Relaxed crystal structures

CsReCl5 (P4/mmm), relaxed in r2SCAN+rVV10:
{"group": "P4/mmm", "cell": {"a": 6.965, "c": 4.773}, "sites": [["Re", "1a", 0, 0, 0], ["Cl", "1b", 0, 0, 0.5], ["Cl", "4j", 0.2375, 0.2375, 0], ["Cs", "1d", 0.5, 0.5, 0.5]]}

RuReCl6 (P-31m), relaxed in r2SCAN+rVV10:
{"group": "P-31m", "cell": {"a": 6.097, "c": 5.788}, "sites": [["Re", "1a", 0, 0, 0], ["Ru", "1b", 0, 0, 0.5], ["Cl", "6k", 0.3102, 0, 0.2479]]}

OsReCl6 (P-31m), relaxed in r2SCAN+rVV10:
{"group": "P-31m", "cell": {"a": 6.092, "c": 5.775}, "sites": [["Re", "1a", 0, 0, 0], ["Os", "1b", 0, 0, 0.5], ["Cl", "6k", 0.3111, 0, 0.2491]]}

RuReBr2Cl4 (C2/m), relaxed in r2SCAN+rVV10:
{"group": "C2/m", "cell": {"a": 6.335, "b": 10.659, "c": 5.858, "beta": 90.12}, "sites": [["Re", "2a", 0, 0, 0], ["Ru", "2c", 0, 0, 0.5], ["Br", "4i", 0.324, 0, 0.2502], ["Cl", "8j", -0.1441, 0.154, 0.2476]]}

RuReCl6 (R3), relaxed in r2SCAN+rVV10:
{"group": "R3", "cell": {"a": 5.936, "c": 17.283}, "sites": [["Re", "3a", 0, 0, 0.3333], ["Ru", "3a", 0, 0, 0.6663], ["Cl", "9b", 0.3421, -0.0018, 0.0788], ["Cl", "9b", 0.656, -0.0033, 0.9209]]}
